Relaxed structures: P63/mmc Ru(0001) on P63/mmc Ti3Al(0001)

13 cells of Ru(0001) on 3 of Ti3Al(0001), with [2-750] along [1-100]; the film is strained by +2.2% and +2.2% in the plane and −0.9% along its normal. The learned potential PET-MAD placed the film on the substrate, for up to three pairs of terminations. DFT then relaxed up to 6 Å on each side of the interface, with the rest of the substrate held and the rest of the film rigid, and the same atoms of each slab alone.

The strained slab of P63/mmc Ru(0001) alone (Ru78), relaxed in r2SCAN+rVV10:
78
Lattice="0 9.9428 0 -8.6107 -4.9714 0 0 0 24" pbc="T T F"
Ru -7.506 -2.83 6.82
Ru -5.519 -0.918 6.82
Ru -8.168 -0.153 6.82
Ru -0.882 0.23 6.82
Ru -3.532 0.995 6.82
Ru -6.181 1.759 6.82
Ru -1.545 2.906 6.82
Ru -4.194 3.671 6.82
Ru -6.844 4.436 6.82
Ru -2.207 5.583 6.82
Ru -4.856 6.348 6.82
Ru -0.22 7.496 6.82
Ru -2.869 8.26 6.82
Ru -7.95 -4.36 8.829
Ru -5.963 -2.448 8.829
Ru -3.976 -0.536 8.829
Ru -6.626 0.229 8.829
Ru -1.989 1.376 8.829
Ru -4.638 2.141 8.829
Ru -7.288 2.905 8.829
Ru -0.002 3.288 8.829
Ru -2.651 4.053 8.829
Ru -5.301 4.818 8.829
Ru -0.664 5.965 8.829
Ru -3.314 6.73 8.829
Ru -1.327 8.642 8.829
Ru -7.501 -2.818 10.932
Ru -5.514 -0.906 10.932
Ru -8.163 -0.141 10.932
Ru -0.877 0.241 10.932
Ru -3.526 1.006 10.932
Ru -6.176 1.771 10.932
Ru -1.539 2.918 10.932
Ru -4.189 3.683 10.932
Ru -6.838 4.448 10.932
Ru -2.202 5.595 10.932
Ru -4.851 6.36 10.932
Ru -0.215 7.507 10.932
Ru -2.864 8.272 10.932
Ru -7.949 -4.361 13.045
Ru -5.962 -2.449 13.045
Ru -3.975 -0.537 13.045
Ru -6.625 0.228 13.045
Ru -1.988 1.375 13.045
Ru -4.637 2.14 13.045
Ru -7.287 2.905 13.045
Ru -0.001 3.287 13.045
Ru -2.65 4.052 13.045
Ru -5.3 4.817 13.045
Ru -0.663 5.964 13.045
Ru -3.313 6.729 13.045
Ru -1.326 8.641 13.045
Ru -7.506 -2.832 15.176
Ru -5.519 -0.92 15.176
Ru -8.168 -0.155 15.176
Ru -0.882 0.227 15.176
Ru -3.532 0.992 15.176
Ru -6.181 1.757 15.176
Ru -1.545 2.904 15.176
Ru -4.194 3.669 15.176
Ru -6.844 4.434 15.176
Ru -2.207 5.581 15.176
Ru -4.857 6.346 15.176
Ru -0.22 7.493 15.176
Ru -2.869 8.258 15.176
Ru -7.949 -4.362 17.204
Ru -5.962 -2.45 17.204
Ru -3.974 -0.538 17.204
Ru -6.624 0.227 17.204
Ru -1.987 1.374 17.204
Ru -4.637 2.139 17.204
Ru -7.286 2.904 17.204
Ru 0 3.286 17.204
Ru -2.65 4.051 17.204
Ru -5.299 4.816 17.204
Ru -0.663 5.963 17.204
Ru -3.312 6.728 17.204
Ru -1.325 8.64 17.204
